Relaxed crystal structures

MgCd4O5 (R-3m), relaxed in r2SCAN+rVV10:
{"group": "R-3m", "cell": {"a": 3.235, "c": 40.289}, "sites": [["Mg", "3a", 0, 0, 0], ["Cd", "6c", 0, 0, 0.2011], ["Cd", "6c", 0, 0, 0.3967], ["O", "6c", 0, 0, 0.0977], ["O", "6c", 0, 0, 0.3054], ["O", "3b", 0, 0, 0.5]]}

MgCd4O5 (I4/mmm), relaxed in r2SCAN+rVV10:
{"group": "I4/mmm", "cell": {"a": 3.269, "c": 23.032}, "sites": [["Mg", "2a", 0, 0, 0], ["Cd", "4e", 0, 0, 0.1977], ["Cd", "4e", 0, 0, 0.4027], ["O", "4e", 0, 0, 0.0926], ["O", "4e", 0, 0, 0.3007], ["O", "2b", 0, 0, 0.5]]}

MgIn4ON4 (Cmc21), relaxed in r2SCAN+rVV10:
{"group": "Cmc2_1", "cell": {"a": 3.504, "b": 30.176, "c": 5.613}, "sites": [["Mg", "4a", 0, 0.2642, 0.008], ["In", "4a", 0, 0.0684, -0.0031], ["In", "4a", 0, 0.4658, -0.004], ["In", "4a", 0, 0.6692, 0.0061], ["In", "4a", 0, 0.8627, -0.0054], ["O", "4a", 0, 0.2633, 0.3777], ["N", "4a", 0, 0.0689, 0.3802], ["N", "4a", 0, 0.4662, 0.3797], ["N", "4a", 0, 0.6723, 0.3848], ["N", "4a", 0, 0.8635, 0.3793]]}

MgCd4O5 (R-3m), relaxed in r2SCAN+rVV10:
{"group": "R-3m", "cell": {"a": 3.234, "c": 80.645}, "sites": [["Mg", "6c", 0, 0, 0.3479], ["Cd", "6c", 0, 0, 0.0462], ["Cd", "6c", 0, 0, 0.1495], ["Cd", "6c", 0, 0, 0.2527], ["Cd", "6c", 0, 0, 0.4484], ["O", "3a", 0, 0, 0], ["O", "6c", 0, 0, 0.0978], ["O", "6c", 0, 0, 0.2011], ["O", "6c", 0, 0, 0.3049], ["O", "6c", 0, 0, 0.3967], ["O", "3b", 0, 0, 0.5]]}

MgIn4ON4 (Pmn21), relaxed in r2SCAN+rVV10:
{"group": "Pmn2_1", "cell": {"a": 3.488, "b": 17.402, "c": 4.889}, "sites": [["Mg", "2a", 0, 0.0447, 0.005], ["In", "2a", 0, 0.2426, -0.0139], ["In", "2a", 0, 0.4485, -0.0133], ["In", "2a", 0, 0.6538, -0.0131], ["In", "2a", 0, 0.8564, 0.0004], ["O", "2a", 0, 0.9567, 0.735], ["N", "2a", 0, 0.1383, 0.7496], ["N", "2a", 0, 0.3458, 0.7424], ["N", "2a", 0, 0.5513, 0.7419], ["N", "2a", 0, 0.7567, 0.7423]]}

MgIn4ON4 (Imm2), relaxed in r2SCAN+rVV10:
{"group": "Imm2", "cell": {"a": 3.486, "b": 52.219, "c": 4.889}, "sites": [["Mg", "2a", 0, 0, 0.005], ["Mg", "4d", 0, 0.4702, -0.0033], ["In", "4d", 0, 0.0627, -0.0067], ["In", "4d", 0, 0.1302, -0.02], ["In", "4d", 0, 0.1987, -0.0201], ["In", "4d", 0, 0.2671, -0.0202], ["In", "4d", 0, 0.3356, -0.0202], ["In", "4d", 0, 0.4042, -0.0208], ["O", "2b", 0, 0.5, 0.7354], ["O", "4d", 0, 0.0291, 0.7302], ["N", "4d", 0, 0.0959, 0.7356], ["N", "4d", 0, 0.1644, 0.7352], ["N", "4d", 0, 0.2329, 0.7352], ["N", "4d", 0, 0.3013, 0.7353], ["N", "4d", 0, 0.3698, 0.7357], ["N", "4d", 0, 0.4389, 0.743]]}

MgIn4ON4 (Pmc21), relaxed in r2SCAN+rVV10:
{"group": "Pmc2_1", "cell": {"a": 3.502, "b": 30.152, "c": 5.608}, "sites": [["Mg", "2b", 0.5, 0.9694, 0.012], ["Mg", "2a", 0, 0.0579, 0.0038], ["In", "2a", 0, 0.8752, 0.0053], ["In", "2b", 0.5, 0.1568, -0.0068], ["In", "2b", 0.5, 0.7743, -0.0041], ["In", "2a", 0, 0.2601, -0.0055], ["In", "2a", 0, 0.6717, -0.0049], ["In", "2b", 0.5, 0.3631, -0.0052], ["In", "2b", 0.5, 0.5689, -0.005], ["In", "2a", 0, 0.466, -0.0051], ["O", "2b", 0.5, 0.9696, 0.3798], ["O", "2a", 0, 0.0568, 0.3791], ["N", "2a", 0, 0.8781, 0.3841], ["N", "2b", 0.5, 0.1574, 0.3783], ["N", "2b", 0.5, 0.7748, 0.3794], ["N", "2a", 0, 0.2603, 0.3786], ["N", "2a", 0, 0.6719, 0.3789], ["N", "2b", 0.5, 0.3632, 0.3788], ["N", "2b", 0.5, 0.569, 0.3788], ["N", "2a", 0, 0.4661, 0.3788]]}
